Relaxed structures: I4/mcm CuAl2(211) on P-4m2 CdZnTe2(100) [zincblende (110)]

3 cells of CuAl2(211) on 4 of CdZnTe2(100), with [01-1] along [011]; the film is strained by +2.0% and +0.5% in the plane and −1.2% along its normal. The learned potential PET-MAD placed the film on the substrate, for up to three pairs of terminations. DFT then relaxed up to 6 Å on each side of the interface, with the rest of the substrate held and the rest of the film rigid, and the same atoms of each slab alone.

The interface (60 Al, 20 Cd, 30 Cu, 40 Te and 20 Zn atoms), relaxed in r2SCAN+rVV10:
170
Lattice="4.4305 6.3806 0 -13.2915 6.3806 0 0 0 46.08" pbc="T T F"
Te -0.002 1.645 6.846
Te -8.863 8.025 6.846
Te -4.432 8.025 6.846
Te -0.002 8.025 6.846
Zn -2.219 2.778 7.635
Zn -11.079 9.159 7.635
Zn -6.649 9.159 7.635
Zn -2.219 9.159 7.635
Cd 0.002 0.088 9.19
Cd -8.86 6.468 9.19
Cd -4.429 6.468 9.19
Cd 0.001 6.468 9.19
Te -6.646 4.718 9.36
Te -2.216 4.718 9.36
Te 2.215 4.718 9.36
Te -6.646 11.098 9.36
Te 0 1.727 11.515
Zn -6.646 3.19 11.515
Zn -2.215 3.19 11.515
Zn 2.215 3.19 11.515
Te -8.861 8.108 11.515
Te -4.431 8.108 11.515
Te 0 8.108 11.515
Zn -6.646 9.571 11.515
Cd 0 0 13.73
Te -6.646 4.653 13.73
Te -2.215 4.653 13.73
Te 2.215 4.653 13.73
Cd -8.861 6.381 13.73
Cd -4.431 6.381 13.73
Cd 0 6.381 13.73
Te -6.646 11.034 13.73
Te 0 1.727 15.945
Zn -6.646 3.19 15.945
Zn -2.215 3.19 15.945
Zn 2.215 3.19 15.945
Te -8.861 8.108 15.945
Te -4.431 8.108 15.945
Te 0 8.108 15.945
Zn -6.646 9.571 15.945
Cd 0 0 18.161
Te -6.646 4.653 18.161
Te -2.215 4.653 18.161
Te 2.215 4.653 18.161
Cd -8.861 6.381 18.161
Cd -4.431 6.381 18.161
Cd 0 6.381 18.161
Te -6.646 11.034 18.161
Te 0 1.727 20.376
Zn -6.646 3.19 20.376
Zn -2.215 3.19 20.376
Zn 2.215 3.19 20.376
Te -8.861 8.108 20.376
Te -4.431 8.108 20.376
Te 0 8.108 20.376
Zn -6.646 9.571 20.376
Te -2.223 4.728 22.496
Te 2.254 4.721 22.529
Te -6.687 4.689 22.557
Cd -13.224 6.395 22.622
Cd -8.911 6.409 22.614
Cd -4.47 6.405 22.622
Cd 0.022 6.399 22.604
Te -6.632 10.991 22.603
Zn -2.192 3.177 24.591
Zn -2.233 9.512 24.674
Te 0.101 1.849 24.774
Zn 2.289 3.325 24.762
Te -8.916 8.102 24.845
Te 0.005 8.161 24.772
Zn -6.69 9.51 24.81
Te -4.443 8.055 24.911
Te 2.356 5.2 26.662
Te -1.996 4.639 26.779
Te -6.839 4.628 26.891
Te -6.873 11.093 26.91
Cd -9.019 6.431 27.127
Cd -0.056 6.771 27.245
Cd -3.995 6.691 27.327
Cd -0.363 1.153 27.438
Cu -1.292 3.348 28.908
Cu -5.633 5.519 29.016
Cu -10.127 7.709 29.105
Al -6.497 9.766 29.23
Al 2.294 5.328 29.325
Al -1.927 7.67 29.34
Al -3.385 1.805 29.491
Al -7.614 4.038 29.505
Al 1.154 2.671 29.63
Al -12.045 6.218 29.638
Al -3.258 4.691 29.675
Al -7.697 7.042 29.652
Al -4.774 7.649 29.838
Cu -0.956 1.189 30.003
Al -0.321 5.473 30.002
Al -9.078 9.684 29.994
Cu -9.685 5.529 30.111
Cu -5.29 3.368 30.19
Cu -4.92 9.769 31.166
Cu -9.384 11.868 31.206
Al -1.302 3.343 31.432
Cu -0.508 7.651 31.393
Al -5.719 5.497 31.482
Al -10.126 7.618 31.561
Al -2.562 6.219 31.789
Al 1.855 4.098 31.863
Al 1.851 6.913 31.889
Al -7.016 8.356 31.867
Al -2.556 9.069 31.924
Al -6.981 11.141 31.885
Al 0.499 1.276 32.151
Al -3.879 3.417 32.24
Al -8.309 5.546 32.211
Cu -4.613 7.648 32.352
Cu -0.211 5.498 32.466
Cu -9.072 9.783 32.469
Cu 0.143 3.403 33.578
Cu -4.277 5.574 33.583
Cu -8.704 7.686 33.643
Al -4.996 9.815 33.748
Al 3.84 5.555 33.78
Al -0.581 7.677 33.84
Al -1.91 2.003 34.095
Al -6.341 4.13 34.095
Al -10.771 6.257 34.095
Al -1.884 4.854 34.208
Al -6.314 6.981 34.208
Al -10.745 9.108 34.208
Al 1.221 5.568 34.49
Al -3.21 7.695 34.49
Al -7.64 9.822 34.49
Cu 0.5 1.307 34.702
Cu -3.931 3.434 34.702
Cu -8.361 5.561 34.702
Cu 0.868 7.71 35.883
Cu -3.562 9.837 35.883
Cu -7.993 11.964 35.883
Al 0.131 3.44 36.102
Al -4.3 5.566 36.102
Al -8.73 7.693 36.102
Al -1.194 6.307 36.328
Al -5.625 8.434 36.328
Al -10.055 10.561 36.328
Al -1.185 0.651 36.447
Al -5.616 2.778 36.447
Al -10.046 4.905 36.447
Al -2.512 3.478 36.768
Al -6.943 5.605 36.768
Al -11.373 7.732 36.768
Cu 1.202 5.565 37.007
Cu -3.228 7.692 37.007
Cu -7.659 9.819 37.007
Cu 1.575 3.457 38.25
Cu -2.855 5.583 38.25
Cu -7.286 7.71 38.25
Al 1.16 7.661 38.473
Al -3.27 9.788 38.473
Al -7.701 11.915 38.473
Al -0.523 4.806 38.61
Al -4.954 6.933 38.61
Al -9.384 9.06 38.61
Al -0.414 1.909 38.749
Al -4.845 4.036 38.749
Al -9.275 6.163 38.749
Al 2.905 5.527 38.846
Al -1.526 7.654 38.846
Al -5.956 9.78 38.846
Cu -2.404 3.392 39.241
Cu -6.835 5.519 39.241
Cu -11.265 7.646 39.241

The strained slab of I4/mcm CuAl2(211) alone (60 Al and 30 Cu atoms), relaxed in r2SCAN+rVV10:
90
Lattice="4.4305 6.3806 0 -13.2915 6.3806 0 0 0 24" pbc="T T F"
Cu -1.354 3.391 6.931
Cu -5.785 5.518 6.931
Cu -10.216 7.645 6.931
Al 2.145 5.519 7.338
Al -2.288 7.644 7.341
Al -6.718 9.773 7.339
Al -3.256 1.953 7.499
Al 1.097 2.723 7.453
Al -7.687 4.082 7.501
Al -3.333 4.849 7.455
Al -12.119 6.206 7.497
Al -7.764 6.977 7.454
Al -0.507 5.518 7.681
Al -4.941 7.646 7.68
Al -9.37 9.772 7.68
Cu -0.915 1.216 7.901
Cu -5.346 3.343 7.902
Cu -9.777 5.471 7.902
Cu -0.543 7.629 9.12
Cu -4.975 9.757 9.12
Cu -9.405 11.883 9.12
Al -1.28 3.333 9.38
Al -5.71 5.461 9.38
Al -10.141 7.588 9.38
Al 1.845 4.051 9.716
Al -2.584 6.178 9.717
Al -7.016 8.306 9.717
Al 1.854 6.921 9.823
Al -2.577 9.049 9.824
Al -7.008 11.176 9.823
Al 0.511 1.261 10.044
Al -3.92 3.388 10.044
Al -8.349 5.516 10.044
Cu -0.207 5.489 10.242
Cu -4.638 7.617 10.242
Cu -9.068 9.743 10.242
Cu 0.165 3.406 11.459
Cu -4.266 5.533 11.46
Cu -8.696 7.66 11.46
Al -0.558 7.638 11.647
Al -4.989 9.765 11.647
Al -9.419 11.892 11.647
Al -1.891 1.97 11.949
Al -6.322 4.097 11.949
Al -10.752 6.224 11.949
Al -1.865 4.822 12.062
Al -6.295 6.948 12.062
Al -10.726 9.075 12.062
Al 1.24 5.535 12.344
Al -3.191 7.662 12.344
Al -7.621 9.789 12.344
Cu 0.519 1.274 12.556
Cu -3.912 3.401 12.556
Cu -8.342 5.528 12.556
Cu 0.887 7.677 13.736
Cu -3.543 9.804 13.736
Cu -7.974 11.931 13.736
Al 0.15 3.407 13.956
Al -4.28 5.533 13.956
Al -8.711 7.66 13.956
Al -1.175 6.274 14.182
Al -5.606 8.401 14.182
Al -10.036 10.528 14.182
Al -1.166 0.619 14.301
Al -5.597 2.745 14.301
Al -10.027 4.872 14.301
Al -2.493 3.445 14.623
Al -6.924 5.572 14.623
Al -11.354 7.699 14.623
Cu 1.221 5.532 14.861
Cu -3.209 7.659 14.861
Cu -7.64 9.786 14.861
Cu 1.594 3.424 16.104
Cu -2.836 5.55 16.104
Cu -7.267 7.677 16.104
Al 1.179 7.628 16.327
Al -3.251 9.755 16.327
Al -7.682 11.882 16.327
Al -0.504 4.773 16.464
Al -4.935 6.9 16.464
Al -9.365 9.027 16.464
Al -0.395 1.876 16.603
Al -4.826 4.003 16.603
Al -9.256 6.13 16.603
Al 2.924 5.494 16.7
Al -1.507 7.621 16.7
Al -5.937 9.748 16.7
Cu -2.385 3.359 17.096
Cu -6.816 5.486 17.096
Cu -11.246 7.613 17.096

The interface (60 Al, 20 Cd, 30 Cu, 40 Te and 20 Zn atoms), relaxed in r2SCAN+rVV10:
170
Lattice="4.4305 6.3806 0 -13.2915 6.3806 0 0 0 46.08" pbc="T T F"
Te -6.65 4.465 6.954
Te -2.219 4.465 6.954
Te 2.211 4.465 6.954
Te -6.65 10.846 6.954
Cd -8.865 5.92 7.673
Cd -4.434 5.92 7.673
Cd -0.004 5.92 7.673
Cd -8.865 12.3 7.673
Te -0.003 1.747 9.319
Zn -6.648 3.23 9.26
Zn -2.218 3.23 9.26
Zn 2.213 3.23 9.26
Te -8.864 8.128 9.319
Te -4.434 8.128 9.319
Te -0.003 8.128 9.319
Zn -6.648 9.61 9.26
Cd 0 0 11.524
Te -6.646 4.653 11.524
Te -2.215 4.653 11.524
Te 2.215 4.653 11.524
Cd -8.861 6.381 11.524
Cd -4.431 6.381 11.524
Cd 0 6.381 11.524
Te -6.646 11.034 11.524
Te 0 1.727 13.739
Zn -6.646 3.19 13.739
Zn -2.215 3.19 13.739
Zn 2.215 3.19 13.739
Te -8.861 8.108 13.739
Te -4.431 8.108 13.739
Te 0 8.108 13.739
Zn -6.646 9.571 13.739
Cd 0 0 15.954
Te -6.646 4.653 15.954
Te -2.215 4.653 15.954
Te 2.215 4.653 15.954
Cd -8.861 6.381 15.954
Cd -4.431 6.381 15.954
Cd 0 6.381 15.954
Te -6.646 11.034 15.954
Te 0 1.727 18.169
Zn -6.646 3.19 18.169
Zn -2.215 3.19 18.169
Zn 2.215 3.19 18.169
Te -8.861 8.108 18.169
Te -4.431 8.108 18.169
Te 0 8.108 18.169
Zn -6.646 9.571 18.169
Cd 0 0 20.384
Te -6.646 4.653 20.384
Te -2.215 4.653 20.384
Te 2.215 4.653 20.384
Cd -8.861 6.381 20.384
Cd -4.431 6.381 20.384
Cd 0 6.381 20.384
Te -6.646 11.034 20.384
Te 0.025 1.664 22.604
Zn -2.173 3.145 22.566
Zn 2.189 3.18 22.569
Te -4.439 8.078 22.597
Te -8.863 8.159 22.608
Te -0.016 8.153 22.577
Zn -6.613 9.605 22.642
Zn -2.259 9.557 22.56
Te -6.856 4.785 24.643
Cd -4.443 6.159 24.627
Te 2.154 4.705 24.73
Cd -8.761 12.532 24.711
Te -2.142 4.632 24.759
Cd 0 6.458 24.8
Cd -9.05 6.585 24.929
Te -6.524 10.896 24.983
Te -0.015 1.621 26.787
Te -0.332 8.443 26.83
Zn -2.162 3.243 26.996
Zn -6.958 3.677 27.022
Te -9.018 8.537 27.045
Zn 1.886 3.548 27.118
Te -4.535 7.511 27.108
Zn -5.348 10.198 27.411
Cu -8.018 4.779 28.885
Cu -12.521 6.922 28.947
Cu -3.522 2.722 28.96
Al -7.34 9.197 29.143
Al 1.575 4.95 29.211
Al -2.87 6.92 29.214
Al -5.98 6.336 29.289
Al -1.641 4.301 29.42
Al -10.492 5.461 29.414
Al -10.477 8.274 29.458
Al -1.597 1.254 29.631
Al -6.031 3.497 29.603
Al -0.226 6.998 29.718
Al -4.714 9.162 29.944
Al -9.043 11.273 29.893
Cu 0.465 2.72 30.045
Cu -8.338 6.934 29.972
Cu -4.023 4.855 30.089
Cu -8.802 9.072 31.14
Cu 0.046 4.815 31.172
Cu -4.394 6.969 31.175
Al -3.616 2.712 31.403
Al -8.055 4.838 31.407
Al -12.459 6.947 31.417
Al -2.324 8.351 31.725
Al -6.713 10.559 31.697
Al 2.138 3.4 31.784
Al 2.126 6.193 31.779
Al -6.742 7.695 31.794
Al -2.343 5.513 31.858
Al -0.99 2.648 32.118
Al -5.428 4.801 32.142
Al -9.839 6.915 32.078
Cu -0.269 6.934 32.3
Cu -4.694 9.052 32.407
Cu -9.091 11.172 32.38
Cu -0.607 0.517 33.52
Cu -5.049 2.632 33.501
Cu -9.471 4.788 33.502
Al 0.118 4.762 33.697
Al -4.311 6.894 33.71
Al -8.757 9.018 33.69
Al -2.987 4.066 34.012
Al -7.417 6.193 34.012
Al -11.848 8.32 34.012
Al 1.418 7.596 34.124
Al -3.013 9.723 34.124
Al -7.444 11.85 34.124
Al 2.744 4.755 34.406
Al -1.687 6.882 34.406
Al -6.117 9.009 34.406
Cu -0.966 2.635 34.618
Cu -5.396 4.762 34.618
Cu -9.827 6.889 34.618
Cu -1.334 4.74 35.799
Cu -5.764 6.867 35.799
Cu -10.195 8.994 35.799
Al -0.597 0.503 36.018
Al -5.027 2.63 36.018
Al -9.458 4.757 36.018
Al 0.728 6.143 36.244
Al -3.702 8.27 36.244
Al -8.133 10.397 36.244
Al 0.719 3.291 36.363
Al -3.711 5.418 36.363
Al -8.142 7.545 36.363
Al -2.384 2.591 36.685
Al -6.815 4.718 36.685
Al -11.245 6.845 36.685
Cu 2.762 4.758 36.923
Cu -1.668 6.885 36.923
Cu -6.099 9.012 36.923
Cu 2.389 6.867 38.167
Cu -2.041 8.994 38.167
Cu -6.472 11.12 38.167
Al -1.626 4.789 38.389
Al -6.057 6.916 38.389
Al -10.487 9.043 38.389
Al 0.057 7.644 38.526
Al -4.373 9.771 38.526
Al -8.804 11.898 38.526
Al -0.052 2.033 38.665
Al -4.482 4.16 38.665
Al -8.913 6.287 38.665
Al 1.06 4.796 38.762
Al -3.371 6.923 38.762
Al -7.801 9.05 38.762
Cu -2.492 2.678 39.158
Cu -6.923 4.804 39.158
Cu -11.353 6.931 39.158
